Relaxed structures from a DFT study of gaseous GeMe(NH2)2; name: diamido(methyl)germanium

They can include metastable forms and fragments. An ion may have rearranged or come apart. Learned potentials proposed many of the starting structures.

The neutral form of GeMe(NH2)2 (1 C, 1 Ge, 7 H and 2 N atoms, doublet), relaxed in ωB97X-D3(BJ):
11
pbc="F F F"
Ge -0.546 -0.184 -0.338
C 0.924 -1.387 0.172
H 1.681 -0.791 0.688
H 0.569 -2.182 0.828
H 1.369 -1.835 -0.718
N -1.023 0.713 1.209
H -1.861 1.277 1.154
H -1.079 0.132 2.035
N 0.132 1.162 -1.419
H 0.058 1.011 -2.415
H -0.224 2.083 -1.195

The cation of GeMe(NH2)2 (1 C, 1 Ge, 7 H and 2 N atoms, charge +1, singlet), relaxed in ωB97X-D3(BJ):
11
pbc="F F F"
Ge -0.01 -0.045 -0.174
C 0.116 0.387 1.678
H 1.032 -0.032 2.091
H 0.123 1.473 1.789
H -0.75 -0.021 2.201
N 1.295 -0.809 -1.046
H 2.167 -1.053 -0.601
H 1.256 -1.043 -2.026
N -1.441 0.305 -1.111
H -2.254 0.745 -0.707
H -1.535 0.094 -2.093

The anion of GeMe(NH2)2 (1 C, 1 Ge, 7 H and 2 N atoms, charge -1, singlet), relaxed in ωB97X-D3(BJ):
11
pbc="F F F"
Ge 0.845 0.333 0.646
C 0.571 -1.462 -0.25
H -0.369 -1.468 -0.821
H 0.521 -2.261 0.497
H 1.393 -1.675 -0.941
N -0.937 0.328 1.456
H -1.67 0.217 0.758
H -1.118 1.209 1.928
N 0.555 1.333 -1.011
H -0.346 1.114 -1.432
H 0.554 2.332 -0.831
